Relaxed structures: F-43m CuI(110) on P4/nmm BaHfN2(001)

2 cells of CuI(110) on 3 of BaHfN2(001), with [1-10] along [100]; the film is strained by +3.3% and −2.6% in the plane and −0.9% along its normal. The learned potential PET-MAD placed the film on the substrate, for up to three pairs of terminations. DFT then relaxed up to 6 Å on each side of the interface, with the rest of the substrate held and the rest of the film rigid, and the same atoms of each slab alone.

The interface (18 Ba, 18 Cu, 18 Hf, 18 I and 36 N atoms), relaxed in r2SCAN+rVV10:
108
Lattice="4.1228 0 0 0 12.3684 0 0 0 56" pbc="T T F"
Ba 0.004 2.057 6.704
Ba 0.004 6.18 6.704
Ba 0.004 10.303 6.704
N 2.055 4.116 7.052
N 2.055 8.239 7.052
N 2.055 12.362 7.052
Hf 2.061 4.12 9.016
Hf 2.061 8.243 9.016
Hf 2.061 12.366 9.016
N 2.062 2.059 9.739
N 0 4.122 9.737
N 2.062 6.182 9.739
N 0 8.244 9.737
N 2.062 10.305 9.739
N 0 12.367 9.737
Hf 0.001 2.061 10.448
Hf 0.001 6.183 10.448
Hf 0.001 10.306 10.448
N 0 2.061 12.427
N 0 6.184 12.427
N 0 10.307 12.427
Ba 2.061 0 12.644
Ba 2.061 4.123 12.644
Ba 2.061 8.246 12.644
Ba 0 2.061 15.176
Ba 0 6.184 15.176
Ba 0 10.307 15.176
N 2.061 0 15.394
N 2.061 4.123 15.394
N 2.061 8.246 15.394
Hf 2.061 0 17.373
Hf 2.061 4.123 17.373
Hf 2.061 8.246 17.373
N 0 0 18.088
N 2.061 2.061 18.088
N 0 4.123 18.088
N 2.061 6.184 18.088
N 0 8.246 18.088
N 2.061 10.307 18.088
Hf 0 2.061 18.803
Hf 0 6.184 18.803
Hf 0 10.307 18.803
N 0 2.061 20.782
N 0 6.184 20.782
N 0 10.307 20.782
Ba 2.061 0 21
Ba 2.061 4.123 21
Ba 2.061 8.246 21
Ba 0 2.061 23.532
Ba 0 6.184 23.532
Ba 0 10.307 23.532
N 2.061 0 23.749
N 2.061 4.123 23.749
N 2.061 8.246 23.749
Hf 2.064 4.139 25.73
Hf 2.063 8.233 25.727
Hf 2.062 12.355 25.718
N 2.067 2.066 26.406
N 0.002 8.221 26.413
N 2.064 10.292 26.415
N 4.121 12.353 26.413
N 0.003 4.148 26.464
N 2.062 6.183 26.468
Hf 0.01 2.045 27.106
Hf 0.003 10.284 27.133
Hf 4.12 6.207 27.207
N 4.12 2.038 29.06
N 4.095 10.27 29.089
N 4.108 6.239 29.188
Ba 2.238 0.004 29.437
Ba 2.053 3.909 29.389
Ba 2.029 8.448 29.647
Cu 4.112 5.952 30.998
I 2.03 5.462 32.578
I 1.558 11.306 32.68
Cu 3.586 11.964 34.137
I 3.989 2.203 34.462
Cu 1.949 3.783 34.567
I 0.04 8.285 34.636
Cu 2.161 9.829 34.787
Cu 4.018 0.645 36.511
I 1.978 5.178 36.735
Cu 4.037 6.743 36.667
I 1.972 11.448 36.792
I 4.052 2.061 38.795
Cu 1.99 3.629 38.795
I 4.052 8.245 38.795
Cu 1.99 9.813 38.795
Cu 4.051 0.537 40.891
I 1.991 5.153 40.891
Cu 4.051 6.721 40.891
I 1.991 11.337 40.891
I 4.052 2.061 42.988
Cu 1.99 3.629 42.988
I 4.052 8.245 42.988
Cu 1.99 9.813 42.988
I 1.99 5.26 44.989
I 1.99 11.444 44.989
Cu 4.035 0.611 45.278
Cu 4.035 6.795 45.278
I 0.053 2.327 47.141
I 0.053 8.511 47.141
Cu 2.202 3.998 47.241
Cu 2.202 10.182 47.241
Cu 3.839 6.087 47.965
Cu 3.839 12.271 47.965
I 1.803 5.379 49.319
I 1.803 11.564 49.319

The strained slab of F-43m CuI(110) alone (18 Cu and 18 I atoms), relaxed in r2SCAN+rVV10:
36
Lattice="4.1228 0 0 0 12.3684 0 0 0 30.24" pbc="T T F"
I 1.77 5.349 6.712
I 2.218 11.539 6.69
Cu 3.821 6.044 8.06
Cu 0.164 12.21 8.06
Cu 2.23 3.945 8.772
Cu 1.814 10.149 8.768
I 0.107 2.292 8.875
I 3.923 8.49 8.876
Cu 4.077 0.583 10.745
Cu 4.05 6.769 10.744
I 1.994 5.23 11.019
I 2.011 11.415 11.024
I 4.062 2.035 13.026
Cu 2 3.603 13.026
I 4.062 8.219 13.026
Cu 2 9.787 13.026
Cu 4.061 0.511 15.122
I 2.001 5.127 15.122
Cu 4.061 6.695 15.122
I 2.001 11.311 15.122
I 4.062 2.035 17.219
Cu 2 3.603 17.219
I 4.062 8.219 17.219
Cu 2 9.787 17.219
I 2 5.234 19.22
I 2 11.418 19.22
Cu 4.044 0.585 19.509
Cu 4.044 6.769 19.509
I 0.062 2.301 21.372
I 0.062 8.486 21.372
Cu 2.212 3.972 21.472
Cu 2.212 10.156 21.472
Cu 3.849 6.061 22.196
Cu 3.849 12.246 22.196
I 1.813 5.354 23.55
I 1.813 11.538 23.55
